Relaxed structures: In0.625Al0.1875Ga0.1875As/In0.6875Ga0.3125P on InP(001)

Each layer is strained to the substrate's lattice, and an alloy is one quasirandom cell.

A superlattice of the two layers (Al5As24Ga10In33P24), relaxed in r2SCAN:
96
Lattice="8.3226 0 0 0 8.3226 0 0 0 34.6725" pbc="T T T"
In 8.305 4.168 0.749
Ga 4.168 4.17 0.76
Al 4.17 8.31 0.772
In 8.306 8.312 0.81
As 2.198 0.017 2.196
As 2.182 4.143 2.176
As 6.131 4.255 2.239
As 6.115 8.222 2.259
In 6.175 2.083 3.71
In 2.156 6.236 3.721
Al 6.169 6.236 3.707
In 2.174 2.085 3.779
As 8.221 6.238 5.049
As 8.309 2.079 5.189
As 4.268 6.246 5.286
As 4.209 2.082 5.427
Ga 4.204 4.205 6.701
In 8.285 4.204 6.685
Al 4.196 8.285 6.707
In 8.28 8.276 6.69
As 2.188 4.175 8.078
As 2.184 8.311 8.086
As 6.137 4.259 8.199
As 6.129 8.221 8.207
In 2.172 2.088 9.657
In 6.176 2.085 9.658
In 2.154 6.236 9.658
Ga 6.167 6.234 9.657
As 8.222 6.223 10.986
As 0.002 2.1 11.106
As 4.262 6.243 11.228
As 4.188 2.09 11.349
In 8.279 4.204 12.641
Al 4.202 8.293 12.628
In 8.276 8.283 12.576
Ga 4.205 4.205 12.654
As 2.185 4.19 14.038
As 2.167 8.291 13.968
As 6.149 8.22 14.112
As 6.134 4.265 14.178
In 2.144 2.048 15.539
In 6.192 2.053 15.599
In 2.134 6.273 15.606
Al 6.189 6.276 15.611
As 0.024 2.065 17.047
As 8.226 6.262 16.983
As 4.26 6.357 17.138
As 4.147 1.971 17.204
In 4.169 4.178 18.594
In 8.313 4.177 18.556
Ga 4.173 8.313 18.643
In 8.314 8.31 18.618
P 6.134 0.013 20.006
P 6.25 4.147 20.027
P 2.071 4.178 20.013
P 2.192 8.306 19.99
In 2.118 2.089 21.467
In 6.205 2.089 21.504
In 2.12 6.235 21.493
In 6.207 6.234 21.452
P 0.009 2.074 22.903
P 8.305 6.25 22.868
P 4.152 2.192 23.019
P 4.185 6.136 22.984
In 8.301 4.181 24.349
In 4.179 8.307 24.34
In 8.298 8.305 24.34
Ga 4.176 4.185 24.364
P 2.186 4.263 25.69
P 2.077 8.222 25.744
P 6.239 0.002 25.823
P 6.131 4.16 25.769
Ga 2.114 6.242 27.039
In 2.107 2.086 27.052
Ga 6.201 2.078 27.061
Ga 6.208 6.244 27.05
P 8.214 2.103 28.334
P 0.002 6.216 28.254
P 4.257 1.985 28.433
P 4.16 6.332 28.353
Ga 4.182 8.302 29.737
In 8.305 8.3 29.735
In 4.178 4.178 29.754
In 8.301 4.181 29.787
P 2.196 0.006 31.079
P 6.128 8.296 31.113
P 2.096 4.149 31.199
P 6.221 4.177 31.236
In 2.14 2.047 32.635
In 6.186 2.045 32.608
In 2.139 6.269 32.597
In 6.185 6.269 32.65
P 8.309 2.05 34.003
P 0.013 6.268 33.989
P 4.181 2.067 34.196
P 4.146 6.251 34.181
